Relaxed structures from a DFT study of Mo substituting for Si at the (112)[1-10] symmetric tilt grain boundary in C11b MoSi2

They can include metastable forms and reference structures, such as a clean host or a free molecule. Learned potentials proposed many of the starting structures, and made any amorphous part.

A periodic cell (Mo57Si111), relaxed in r2SCAN with the first 20 atoms held:
168
Lattice="9.056 0 0 4.528 9.0347 0 0 0 28.2001" pbc="T T T"
Mo 1.132 0.516 0
Mo 5.66 0.516 0
Mo 5.66 5.033 0
Mo 10.188 5.033 0
Si 3.396 4.014 1.13
Si 7.924 4.014 1.13
Si 7.924 8.532 1.13
Si 12.452 8.532 1.13
Si 5.66 2.734 1.343
Si 10.188 2.734 1.343
Si 5.66 7.251 1.343
Si 10.188 7.251 1.343
Si 5.66 2.734 26.857
Si 10.188 2.734 26.857
Si 5.66 7.251 26.857
Si 10.188 7.251 26.857
Si 3.396 4.014 27.07
Si 7.924 4.014 27.07
Si 7.924 8.532 27.07
Si 12.452 8.532 27.07
Mo 3.396 1.693 2.2
Mo 7.924 1.693 2.2
Mo 3.396 6.21 2.199
Mo 7.924 6.21 2.199
Si 1.132 0.558 2.746
Si 5.66 0.558 2.743
Si 5.66 5.076 2.744
Si 10.188 5.075 2.744
Si 3.396 3.955 3.553
Si 7.923 3.955 3.553
Si 7.923 8.473 3.554
Si 12.452 8.473 3.554
Mo 5.66 2.82 4.087
Mo 10.188 2.82 4.088
Mo 5.66 7.338 4.088
Mo 10.188 7.338 4.087
Si 3.395 1.7 4.74
Si 7.924 1.7 4.74
Si 3.395 6.218 4.739
Si 7.924 6.218 4.739
Si 1.131 0.553 5.419
Si 5.66 0.55 5.406
Si 5.66 5.068 5.408
Si 10.188 5.068 5.406
Mo 3.395 3.952 6.083
Mo 7.924 3.953 6.083
Mo 7.923 8.471 6.084
Mo 12.452 8.471 6.084
Si 5.66 2.831 6.696
Si 10.187 2.832 6.697
Si 5.659 7.35 6.693
Si 10.187 7.35 6.698
Si 3.396 1.681 7.389
Si 7.923 1.681 7.389
Si 3.396 6.205 7.391
Si 7.923 6.205 7.391
Mo 1.131 0.565 8.024
Mo 5.659 0.563 8.005
Mo 5.659 5.079 8.003
Mo 10.187 5.081 8.005
Si 3.4 3.968 8.681
Si 7.919 3.968 8.681
Si 7.918 8.488 8.693
Si 12.457 8.488 8.693
Si 10.187 2.792 9.313
Si 5.659 7.343 9.312
Si 10.187 7.331 9.344
Si 5.659 2.815 9.35
Mo 3.388 1.697 10.003
Mo 7.93 1.697 10.004
Mo 3.396 6.22 9.995
Mo 7.923 6.22 9.995
Si 5.659 0.549 10.532
Si 10.187 5.081 10.532
Si 5.66 5.091 10.555
Si 1.131 0.572 10.694
Si 3.4 3.96 11.334
Si 7.918 3.96 11.334
Si 7.909 8.475 11.347
Si 12.465 8.475 11.347
Mo 5.659 2.812 11.873
Mo 10.187 2.867 11.888
Mo 5.659 7.272 11.865
Mo 10.187 7.336 11.888
Si 3.37 1.73 12.696
Si 7.948 1.73 12.696
Si 3.364 6.272 12.744
Si 7.955 6.272 12.744
Si 5.659 0.507 12.944
Si 5.659 4.989 12.964
Si 10.187 5.037 12.964
Mo 1.131 1.506 14.1
Mo 3.354 4.003 14.1
Mo 7.964 4.003 14.1
Si 5.659 8.143 14.099
Mo 8.054 8.486 14.1
Mo 12.32 8.486 14.1
Si 5.659 4.99 15.236
Si 10.187 5.037 15.236
Si 5.659 0.507 15.256
Si 3.37 1.73 15.504
Si 7.948 1.73 15.504
Si 3.364 6.272 15.456
Si 7.955 6.272 15.456
Mo 5.659 2.813 16.327
Mo 10.187 2.867 16.311
Mo 5.659 7.273 16.334
Mo 10.187 7.337 16.312
Si 3.4 3.96 16.866
Si 7.918 3.96 16.866
Si 7.91 8.475 16.853
Si 12.465 8.475 16.853
Si 1.131 0.572 17.506
Si 5.66 5.092 17.645
Si 5.66 0.549 17.668
Si 10.188 5.081 17.668
Mo 3.389 1.698 18.197
Mo 7.931 1.698 18.196
Mo 3.396 6.22 18.205
Mo 7.923 6.22 18.205
Si 5.659 2.815 18.849
Si 10.187 2.792 18.887
Si 5.66 7.343 18.887
Si 10.187 7.331 18.856
Si 3.4 3.968 19.519
Si 7.919 3.968 19.519
Si 7.918 8.488 19.507
Si 12.457 8.488 19.507
Mo 1.132 0.565 20.176
Mo 5.66 0.564 20.195
Mo 5.66 5.079 20.197
Mo 10.188 5.081 20.195
Si 3.397 1.682 20.811
Si 7.923 1.681 20.811
Si 3.396 6.205 20.809
Si 7.923 6.205 20.809
Si 5.66 2.831 21.504
Si 10.188 2.833 21.503
Si 5.66 7.35 21.507
Si 10.188 7.35 21.502
Mo 3.395 3.953 22.117
Mo 7.924 3.953 22.117
Mo 7.923 8.471 22.116
Mo 12.452 8.471 22.116
Si 1.132 0.553 22.78
Si 5.66 0.55 22.794
Si 5.66 5.068 22.792
Si 10.188 5.068 22.794
Si 3.395 1.701 23.46
Si 7.924 1.701 23.46
Si 3.396 6.218 23.461
Si 7.924 6.218 23.461
Mo 5.66 2.821 24.113
Mo 10.188 2.82 24.112
Mo 5.66 7.338 24.112
Mo 10.188 7.338 24.113
Si 3.396 3.955 24.647
Si 7.924 3.955 24.647
Si 7.923 8.473 24.646
Si 12.452 8.473 24.646
Si 1.132 0.559 25.454
Si 5.66 0.558 25.457
Si 5.66 5.076 25.456
Si 10.188 5.075 25.456
Mo 3.396 1.693 26
Mo 7.924 1.693 26
Mo 3.396 6.21 26.001
Mo 7.924 6.21 26.001

A periodic cell (Mo57Si111), relaxed in r2SCAN with the first 20 atoms held:
168
Lattice="9.056 0 0 4.528 9.0347 0 0 0 28.2001" pbc="T T T"
Mo 1.132 0.516 0
Mo 5.66 0.516 0
Mo 5.66 5.033 0
Mo 10.188 5.033 0
Si 3.396 4.014 1.13
Si 7.924 4.014 1.13
Si 7.924 8.532 1.13
Si 12.452 8.532 1.13
Si 5.66 2.734 1.343
Si 10.188 2.734 1.343
Si 5.66 7.251 1.343
Si 10.188 7.251 1.343
Si 5.66 2.734 26.857
Si 10.188 2.734 26.857
Si 5.66 7.251 26.857
Si 10.188 7.251 26.857
Si 3.396 4.014 27.07
Si 7.924 4.014 27.07
Si 7.924 8.532 27.07
Si 12.452 8.532 27.07
Mo 3.396 1.692 2.198
Mo 7.924 1.692 2.197
Mo 3.396 6.209 2.197
Mo 7.924 6.209 2.198
Si 1.133 0.555 2.737
Si 5.66 0.555 2.738
Si 5.66 5.073 2.736
Si 10.188 5.073 2.736
Si 7.924 3.953 3.55
Si 12.452 8.472 3.549
Si 3.396 3.954 3.553
Si 7.924 8.471 3.55
Mo 5.66 2.817 4.084
Mo 10.189 2.817 4.084
Mo 5.661 7.335 4.083
Mo 10.188 7.335 4.083
Si 3.397 1.696 4.734
Si 7.925 1.697 4.733
Si 3.397 6.215 4.731
Si 7.925 6.216 4.735
Si 1.134 0.547 5.399
Si 5.659 0.547 5.399
Si 5.661 5.062 5.393
Si 10.188 5.062 5.393
Mo 3.397 3.95 6.082
Mo 7.925 3.945 6.078
Mo 7.925 8.468 6.082
Mo 12.453 8.466 6.08
Si 5.657 2.826 6.689
Si 10.192 2.826 6.689
Si 5.663 7.345 6.687
Si 10.186 7.345 6.687
Si 3.397 1.685 7.389
Si 7.925 1.676 7.379
Si 3.397 6.186 7.358
Si 7.925 6.194 7.381
Mo 1.137 0.554 8.001
Mo 5.657 0.554 8.001
Mo 5.666 5.078 7.987
Mo 10.184 5.078 7.987
Si 3.397 3.958 8.727
Si 7.925 3.95 8.673
Si 7.925 8.48 8.682
Si 12.453 8.483 8.671
Si 5.649 2.799 9.331
Si 10.2 2.799 9.331
Si 5.665 7.327 9.339
Si 10.185 7.327 9.34
Mo 3.397 1.691 10.006
Mo 7.925 1.683 9.995
Mo 3.397 6.19 9.981
Mo 7.925 6.194 10.009
Si 1.129 0.544 10.538
Si 5.665 0.544 10.538
Si 5.681 5.043 10.496
Si 10.168 5.043 10.495
Si 12.453 8.468 11.329
Si 7.925 3.944 11.362
Si 7.925 8.464 11.353
Mo 3.396 4.162 11.677
Mo 5.691 2.775 11.87
Mo 10.159 2.774 11.871
Mo 5.671 7.33 11.886
Mo 10.179 7.33 11.886
Si 3.397 1.743 12.725
Si 7.925 1.771 12.777
Si 7.925 6.279 12.76
Si 3.397 6.393 12.853
Si 1.114 0.478 12.975
Si 5.68 0.478 12.975
Si 5.617 5.007 12.959
Si 10.232 5.008 12.959
Mo 7.924 3.991 14.123
Mo 7.924 8.521 14.102
Mo 12.452 8.511 14.135
Mo 3.396 3.987 14.251
Si 1.142 0.509 15.242
Si 5.651 0.509 15.242
Si 5.677 5.021 15.226
Si 10.171 5.021 15.225
Si 7.924 6.292 15.449
Si 3.396 1.766 15.501
Si 7.924 1.784 15.474
Si 3.396 6.288 15.516
Mo 5.657 2.823 16.326
Mo 10.191 2.823 16.327
Mo 5.662 7.347 16.319
Mo 10.186 7.347 16.319
Si 3.396 3.956 16.911
Si 7.924 3.959 16.86
Si 7.924 8.468 16.87
Si 12.452 8.48 16.867
Si 1.13 0.561 17.671
Si 5.662 0.561 17.671
Si 5.663 5.082 17.667
Si 10.185 5.082 17.667
Mo 3.396 1.694 18.212
Mo 7.924 1.698 18.207
Mo 3.396 6.217 18.219
Mo 7.924 6.216 18.205
Si 5.66 2.817 18.863
Si 10.188 2.817 18.863
Si 5.662 7.335 18.86
Si 10.187 7.335 18.86
Si 3.396 3.967 19.535
Si 7.924 3.968 19.524
Si 7.924 8.482 19.528
Si 12.452 8.486 19.529
Mo 1.133 0.565 20.202
Mo 5.66 0.565 20.202
Mo 5.66 5.082 20.202
Mo 10.188 5.082 20.202
Si 3.396 1.684 20.821
Si 7.924 1.686 20.817
Si 3.396 6.204 20.822
Si 7.924 6.202 20.816
Si 5.66 2.834 21.509
Si 10.188 2.834 21.509
Si 5.66 7.351 21.509
Si 10.188 7.351 21.509
Mo 3.396 3.954 22.125
Mo 7.924 3.954 22.122
Mo 7.924 8.471 22.123
Mo 12.452 8.472 22.123
Si 1.132 0.551 22.799
Si 5.66 0.552 22.799
Si 5.66 5.069 22.799
Si 10.188 5.069 22.799
Si 3.396 1.701 23.466
Si 7.924 1.702 23.465
Si 3.396 6.219 23.467
Si 7.924 6.219 23.465
Mo 5.66 2.821 24.118
Mo 10.188 2.821 24.118
Mo 5.66 7.338 24.117
Mo 10.188 7.338 24.117
Si 7.924 3.957 24.65
Si 7.924 8.473 24.65
Si 12.452 8.474 24.65
Si 3.396 3.956 24.651
Si 1.132 0.558 25.46
Si 5.66 0.558 25.46
Si 5.66 5.076 25.46
Si 10.188 5.076 25.46
Mo 3.396 1.693 26.004
Mo 7.924 1.693 26.004
Mo 3.396 6.21 26.004
Mo 7.924 6.21 26.004

A periodic cell (Mo57Si111), relaxed in r2SCAN with the first 20 atoms held:
168
Lattice="9.056 0 0 4.528 9.0347 0 0 0 28.2001" pbc="T T T"
Mo 1.132 0.516 0
Mo 5.66 0.516 0
Mo 5.66 5.033 0
Mo 10.188 5.033 0
Si 3.396 4.014 1.13
Si 7.924 4.014 1.13
Si 7.924 8.532 1.13
Si 12.452 8.532 1.13
Si 5.66 2.734 1.343
Si 10.188 2.734 1.343
Si 5.66 7.251 1.343
Si 10.188 7.251 1.343
Si 5.66 2.734 26.857
Si 10.188 2.734 26.857
Si 5.66 7.251 26.857
Si 10.188 7.251 26.857
Si 3.396 4.014 27.07
Si 7.924 4.014 27.07
Si 7.924 8.532 27.07
Si 12.452 8.532 27.07
Mo 3.396 1.692 2.2
Mo 7.924 1.692 2.201
Mo 3.396 6.209 2.201
Mo 7.924 6.209 2.201
Si 1.132 0.557 2.739
Si 5.66 0.557 2.739
Si 5.66 5.075 2.739
Si 10.188 5.075 2.739
Si 3.395 3.956 3.551
Si 7.923 3.955 3.551
Si 7.923 8.472 3.55
Si 12.451 8.473 3.551
Mo 5.66 2.82 4.088
Mo 10.187 2.82 4.088
Mo 5.66 7.338 4.088
Mo 10.187 7.338 4.088
Si 3.395 1.7 4.733
Si 7.923 1.701 4.736
Si 3.395 6.218 4.736
Si 7.923 6.217 4.736
Si 1.131 0.55 5.401
Si 5.66 0.55 5.401
Si 5.659 5.067 5.402
Si 10.187 5.067 5.402
Mo 3.395 3.954 6.082
Mo 7.923 3.954 6.084
Mo 7.923 8.47 6.082
Mo 12.451 8.471 6.084
Si 5.66 2.833 6.689
Si 10.186 2.833 6.689
Si 5.66 7.35 6.691
Si 10.186 7.349 6.691
Si 3.395 1.677 7.371
Si 7.923 1.685 7.386
Si 3.395 6.201 7.386
Si 7.923 6.199 7.385
Mo 1.131 0.565 8.005
Mo 5.659 0.565 8.005
Mo 5.657 5.082 8.008
Mo 10.189 5.082 8.008
Si 3.395 3.964 8.67
Si 7.923 3.969 8.678
Si 7.923 8.482 8.675
Si 12.451 8.481 8.672
Si 5.664 2.813 9.328
Si 10.181 2.813 9.329
Si 5.657 7.33 9.34
Si 10.188 7.33 9.34
Mo 3.395 1.698 9.996
Mo 7.923 1.701 10.001
Mo 3.395 6.202 10.004
Mo 7.923 6.217 10.002
Si 1.138 0.551 10.536
Si 5.651 0.551 10.536
Si 5.66 5.075 10.541
Si 10.186 5.075 10.541
Si 3.395 3.979 11.344
Si 7.923 3.968 11.33
Si 12.451 8.471 11.323
Si 7.922 8.474 11.357
Mo 5.666 2.817 11.896
Mo 10.181 2.817 11.896
Mo 5.646 7.324 11.874
Mo 10.198 7.324 11.873
Si 7.923 1.789 12.739
Mo 3.397 1.796 12.82
Si 3.394 6.303 12.759
Si 7.922 6.306 12.752
Si 1.078 0.472 12.955
Si 5.714 0.472 12.955
Si 5.679 5.043 12.978
Si 10.166 5.043 12.978
Mo 3.391 4.01 14.118
Mo 7.922 4.005 14.075
Mo 12.45 8.545 14.081
Mo 7.921 8.561 14.104
Si 1.114 0.523 15.244
Si 5.672 0.524 15.243
Si 5.663 5.041 15.239
Si 10.177 5.041 15.239
Si 3.393 1.786 15.547
Si 7.922 1.806 15.453
Si 3.394 6.326 15.471
Si 7.921 6.313 15.462
Mo 5.665 2.842 16.321
Mo 10.178 2.842 16.321
Mo 5.661 7.359 16.314
Mo 10.183 7.359 16.314
Si 3.394 3.989 16.858
Si 7.921 3.977 16.863
Si 7.922 8.484 16.876
Si 12.45 8.492 16.859
Si 1.127 0.572 17.673
Si 5.66 0.572 17.673
Si 5.657 5.096 17.668
Si 10.187 5.096 17.668
Mo 3.394 1.713 18.199
Mo 7.922 1.709 18.196
Mo 3.394 6.231 18.204
Mo 7.922 6.226 18.2
Si 5.661 2.831 18.858
Si 10.183 2.831 18.858
Si 5.659 7.345 18.859
Si 10.185 7.346 18.859
Si 3.394 3.981 19.524
Si 7.922 3.978 19.524
Si 7.922 8.497 19.526
Si 12.45 8.496 19.524
Mo 1.131 0.575 20.197
Mo 5.657 0.575 20.197
Mo 5.659 5.092 20.196
Mo 10.186 5.092 20.196
Si 3.394 1.694 20.82
Si 7.922 1.693 20.814
Si 3.394 6.213 20.814
Si 7.922 6.211 20.815
Si 5.659 2.842 21.507
Si 10.187 2.842 21.507
Si 5.659 7.359 21.508
Si 10.187 7.359 21.508
Mo 3.395 3.962 22.118
Mo 7.923 3.961 22.118
Mo 7.923 8.479 22.119
Mo 12.451 8.479 22.119
Si 1.131 0.557 22.798
Si 5.659 0.557 22.798
Si 5.659 5.075 22.797
Si 10.187 5.075 22.797
Si 3.395 1.707 23.465
Si 7.923 1.707 23.463
Si 3.395 6.224 23.464
Si 7.923 6.224 23.464
Mo 5.659 2.825 24.114
Mo 10.187 2.825 24.114
Mo 5.659 7.342 24.114
Mo 10.187 7.342 24.114
Si 3.395 3.96 24.648
Si 7.923 3.96 24.648
Si 7.923 8.477 24.648
Si 12.451 8.477 24.648
Si 1.132 0.561 25.459
Si 5.66 0.561 25.459
Si 5.66 5.078 25.459
Si 10.188 5.078 25.459
Mo 3.396 1.694 26.002
Mo 7.924 1.694 26.001
Mo 3.396 6.211 26.002
Mo 7.924 6.211 26.002

A periodic cell (Mo57Si111), relaxed in r2SCAN with the first 20 atoms held:
168
Lattice="9.056 0 0 4.528 9.0347 0 0 0 28.2001" pbc="T T T"
Mo 1.132 0.516 0
Mo 5.66 0.516 0
Mo 5.66 5.033 0
Mo 10.188 5.033 0
Si 3.396 4.014 1.13
Si 7.924 4.014 1.13
Si 7.924 8.532 1.13
Si 12.452 8.532 1.13
Si 5.66 2.734 1.343
Si 10.188 2.734 1.343
Si 5.66 7.251 1.343
Si 10.188 7.251 1.343
Si 5.66 2.734 26.857
Si 10.188 2.734 26.857
Si 5.66 7.251 26.857
Si 10.188 7.251 26.857
Si 3.396 4.014 27.07
Si 7.924 4.014 27.07
Si 7.924 8.532 27.07
Si 12.452 8.532 27.07
Mo 3.397 1.693 2.203
Mo 7.922 1.693 2.203
Mo 3.394 6.212 2.206
Mo 7.926 6.212 2.206
Si 1.132 0.557 2.719
Si 5.66 0.558 2.739
Si 5.66 5.072 2.731
Si 10.188 5.079 2.739
Si 3.395 3.96 3.551
Si 7.923 3.96 3.551
Si 7.925 8.476 3.554
Si 12.45 8.476 3.554
Mo 5.659 2.821 4.093
Mo 10.187 2.826 4.081
Mo 5.659 7.339 4.083
Mo 10.187 7.345 4.103
Si 3.399 1.71 4.736
Si 7.919 1.71 4.736
Si 3.396 6.222 4.74
Si 7.923 6.222 4.74
Si 1.131 0.55 5.336
Si 5.659 0.548 5.415
Si 5.659 5.067 5.4
Si 10.187 5.077 5.409
Mo 3.401 3.965 6.088
Mo 7.916 3.965 6.088
Mo 7.917 8.477 6.104
Mo 12.456 8.477 6.104
Si 5.659 2.825 6.686
Si 10.186 2.858 6.679
Si 5.659 7.342 6.666
Si 10.187 7.353 6.712
Si 3.41 1.702 7.368
Si 7.907 1.701 7.368
Si 3.386 6.204 7.402
Si 7.93 6.205 7.402
Mo 1.13 0.602 7.889
Mo 5.658 0.575 8.033
Mo 5.658 5.069 8.007
Mo 10.186 5.081 8.018
Si 3.39 3.969 8.693
Si 7.926 3.969 8.694
Si 7.913 8.494 8.725
Si 12.459 8.494 8.726
Si 5.657 7.156 9.286
Si 5.659 2.813 9.353
Si 10.186 2.829 9.372
Si 10.186 7.337 9.376
Mo 3.39 1.706 10.023
Mo 7.926 1.706 10.023
Mo 3.382 6.197 10.027
Mo 7.933 6.197 10.026
Mo 1.134 0.339 10.351
Si 5.658 0.554 10.566
Si 5.658 5.047 10.585
Si 10.186 5.07 10.559
Si 3.389 3.956 11.376
Si 7.927 3.956 11.376
Si 7.936 8.484 11.467
Si 12.438 8.484 11.464
Mo 5.658 2.803 11.899
Mo 10.186 2.81 11.902
Mo 5.658 7.305 11.949
Mo 10.186 7.337 11.913
Si 3.391 1.777 12.809
Si 7.924 1.777 12.808
Si 3.387 6.276 12.801
Si 7.929 6.276 12.801
Si 1.129 0.504 12.946
Si 5.659 0.501 13
Si 5.658 4.977 13.006
Si 10.186 5 12.993
Mo 3.385 3.992 14.117
Mo 7.929 3.992 14.117
Mo 7.93 8.512 14.144
Mo 12.44 8.511 14.144
Si 1.13 0.495 15.223
Si 5.658 0.495 15.258
Si 5.657 5.026 15.255
Si 10.186 5.018 15.253
Si 3.392 1.773 15.476
Si 7.924 1.773 15.476
Si 3.39 6.29 15.479
Si 7.926 6.29 15.479
Mo 5.658 2.821 16.32
Mo 10.186 2.819 16.316
Mo 5.658 7.338 16.321
Mo 10.185 7.334 16.328
Si 3.394 3.952 16.866
Si 7.922 3.952 16.866
Si 7.922 8.471 16.874
Si 12.45 8.471 16.873
Si 1.13 0.558 17.664
Si 5.658 0.556 17.677
Si 5.658 5.073 17.677
Si 10.186 5.071 17.675
Mo 3.394 1.694 18.207
Mo 7.922 1.694 18.207
Mo 3.394 6.209 18.207
Mo 7.922 6.209 18.207
Si 5.658 2.812 18.86
Si 10.186 2.81 18.859
Si 5.658 7.331 18.86
Si 10.186 7.328 18.864
Si 3.394 3.962 19.527
Si 7.922 3.962 19.527
Si 7.922 8.48 19.527
Si 12.451 8.48 19.527
Mo 1.131 0.56 20.2
Mo 5.659 0.56 20.203
Mo 5.659 5.078 20.202
Mo 10.187 5.078 20.202
Si 3.394 1.681 20.817
Si 7.923 1.681 20.817
Si 3.395 6.198 20.818
Si 7.923 6.198 20.818
Si 5.659 2.83 21.509
Si 10.187 2.829 21.508
Si 5.659 7.348 21.508
Si 10.187 7.347 21.509
Mo 3.395 3.951 22.122
Mo 7.923 3.951 22.122
Mo 7.923 8.468 22.122
Mo 12.451 8.468 22.122
Si 1.131 0.548 22.797
Si 5.659 0.548 22.799
Si 5.659 5.066 22.799
Si 10.187 5.066 22.799
Si 3.395 1.699 23.465
Si 7.923 1.699 23.465
Si 3.395 6.217 23.465
Si 7.923 6.217 23.465
Mo 5.659 2.818 24.118
Mo 10.187 2.818 24.118
Mo 5.659 7.336 24.118
Mo 10.187 7.336 24.118
Si 3.395 3.955 24.649
Si 7.923 3.955 24.649
Si 7.923 8.472 24.649
Si 12.451 8.472 24.649
Si 1.132 0.558 25.457
Si 5.66 0.557 25.458
Si 5.66 5.075 25.458
Si 10.188 5.075 25.459
Mo 3.396 1.692 26.004
Mo 7.924 1.692 26.004
Mo 3.396 6.209 26.004
Mo 7.923 6.209 26.004

A slab (Mo57Si111), relaxed in r2SCAN with the first 20 atoms held:
168
Lattice="9.056 0 0 4.528 9.0347 0 0 0 40.27" pbc="T T F"
Si 5.659 2.78 17.809
Si 10.187 2.78 17.809
Si 5.659 7.297 17.809
Si 10.187 7.297 17.809
Si 3.395 4.061 18.023
Si 7.923 4.061 18.023
Si 7.923 8.578 18.023
Si 12.451 8.578 18.023
Mo 1.131 0.563 19.155
Mo 5.659 0.563 19.155
Mo 5.659 5.081 19.155
Mo 10.187 5.081 19.155
Si 3.395 4.065 20.284
Si 7.923 4.065 20.284
Si 7.923 8.582 20.284
Si 12.451 8.582 20.284
Si 5.659 2.782 20.499
Si 10.187 2.782 20.499
Si 5.659 7.3 20.499
Si 10.187 7.3 20.499
Si 3.394 2.139 6.498
Si 7.922 2.139 6.498
Si 3.394 6.657 6.498
Si 7.922 6.657 6.498
Mo 5.658 2.81 7.292
Mo 10.186 2.81 7.292
Mo 5.658 7.327 7.292
Mo 10.186 7.327 7.292
Si 3.394 3.994 7.931
Si 7.922 3.994 7.931
Si 7.922 8.512 7.931
Si 12.45 8.512 7.931
Si 1.13 0.598 8.425
Si 5.658 0.598 8.425
Si 5.658 5.116 8.425
Si 10.186 5.116 8.425
Mo 3.394 1.733 9.191
Mo 7.922 1.733 9.191
Mo 3.394 6.25 9.191
Mo 7.922 6.25 9.191
Si 5.658 2.847 9.805
Si 10.186 2.847 9.805
Si 5.658 7.364 9.805
Si 10.186 7.364 9.805
Si 3.394 3.994 10.47
Si 7.922 3.994 10.47
Si 7.922 8.512 10.47
Si 12.45 8.512 10.47
Mo 1.13 0.602 11.131
Mo 5.658 0.602 11.131
Mo 5.658 5.119 11.131
Mo 10.186 5.119 11.131
Si 3.394 1.726 11.763
Si 7.922 1.726 11.763
Si 3.394 6.243 11.763
Si 7.922 6.243 11.763
Si 5.658 2.869 12.448
Si 10.186 2.869 12.448
Si 5.658 7.386 12.448
Si 10.186 7.386 12.448
Mo 3.394 3.998 13.074
Mo 7.922 3.998 13.074
Mo 7.922 8.515 13.074
Mo 12.45 8.515 13.074
Si 1.13 0.598 13.729
Si 5.658 0.598 13.729
Si 5.658 5.116 13.729
Si 10.186 5.116 13.729
Si 3.394 1.744 14.412
Si 7.922 1.744 14.412
Si 3.394 6.261 14.412
Si 7.922 6.261 14.412
Mo 5.658 2.867 15.065
Mo 10.186 2.867 15.065
Mo 5.658 7.384 15.065
Mo 10.186 7.384 15.065
Si 3.394 4.002 15.598
Si 7.922 4.002 15.598
Si 7.922 8.519 15.598
Si 12.45 8.519 15.598
Si 1.131 0.605 16.401
Si 5.659 0.605 16.401
Si 5.659 5.123 16.401
Si 10.187 5.123 16.401
Mo 3.395 1.739 16.956
Mo 7.923 1.739 16.956
Mo 3.395 6.256 16.956
Mo 7.923 6.256 16.956
Mo 3.395 1.741 21.357
Mo 7.923 1.741 21.357
Mo 3.395 6.259 21.357
Mo 7.923 6.259 21.357
Si 1.131 0.607 21.902
Si 5.659 0.607 21.902
Si 5.659 5.124 21.901
Si 10.187 5.124 21.901
Si 3.395 4.004 22.71
Si 7.923 4.004 22.709
Si 7.923 8.522 22.71
Si 12.451 8.522 22.71
Mo 5.659 2.869 23.248
Mo 10.186 2.869 23.248
Mo 5.659 7.387 23.248
Mo 10.187 7.387 23.248
Si 3.395 1.749 23.897
Si 7.923 1.749 23.896
Si 3.395 6.266 23.896
Si 7.923 6.266 23.895
Si 1.131 0.602 24.573
Si 5.659 0.602 24.573
Si 5.659 5.118 24.572
Si 10.187 5.118 24.572
Mo 3.395 4.002 25.242
Mo 7.923 4.003 25.243
Mo 7.923 8.52 25.242
Mo 12.451 8.521 25.244
Si 5.658 2.88 25.858
Si 10.188 2.88 25.859
Si 5.66 7.399 25.858
Si 10.186 7.399 25.858
Si 3.395 1.728 26.546
Si 7.923 1.731 26.545
Si 3.395 6.248 26.54
Si 7.923 6.25 26.537
Mo 1.133 0.615 27.18
Mo 5.657 0.615 27.18
Mo 5.656 5.129 27.178
Mo 10.19 5.129 27.179
Si 3.395 4.008 27.839
Si 7.923 4.009 27.834
Si 7.923 8.531 27.847
Si 12.451 8.524 27.836
Si 5.663 2.861 28.497
Si 10.183 2.861 28.498
Si 5.661 7.375 28.491
Si 10.185 7.375 28.492
Mo 7.923 1.74 29.15
Mo 3.395 6.252 29.145
Mo 7.923 6.251 29.133
Mo 3.395 1.74 29.175
Si 1.142 0.606 29.801
Si 5.648 0.606 29.801
Si 5.662 5.134 29.792
Si 10.184 5.135 29.792
Si 3.395 3.996 30.476
Si 7.924 3.973 30.452
Si 7.923 8.518 30.501
Si 12.451 8.502 30.459
Mo 5.646 2.865 31.083
Mo 10.201 2.865 31.084
Mo 5.665 7.368 31.063
Mo 10.182 7.368 31.063
Si 7.924 1.724 31.828
Si 7.923 6.216 31.751
Si 3.395 6.304 31.815
Mo 3.397 1.796 32.066
Si 1.115 0.564 32.362
Si 5.679 0.564 32.363
Si 5.691 5.164 32.382
Si 10.155 5.165 32.383
Mo 7.923 3.92 32.952
Mo 3.394 4.1 33.017
Mo 7.925 8.41 33.013
Mo 12.452 8.485 32.965
Si 5.626 3.262 33.778
Si 10.219 3.264 33.778
Si 5.628 7.679 33.77
Si 10.221 7.678 33.771
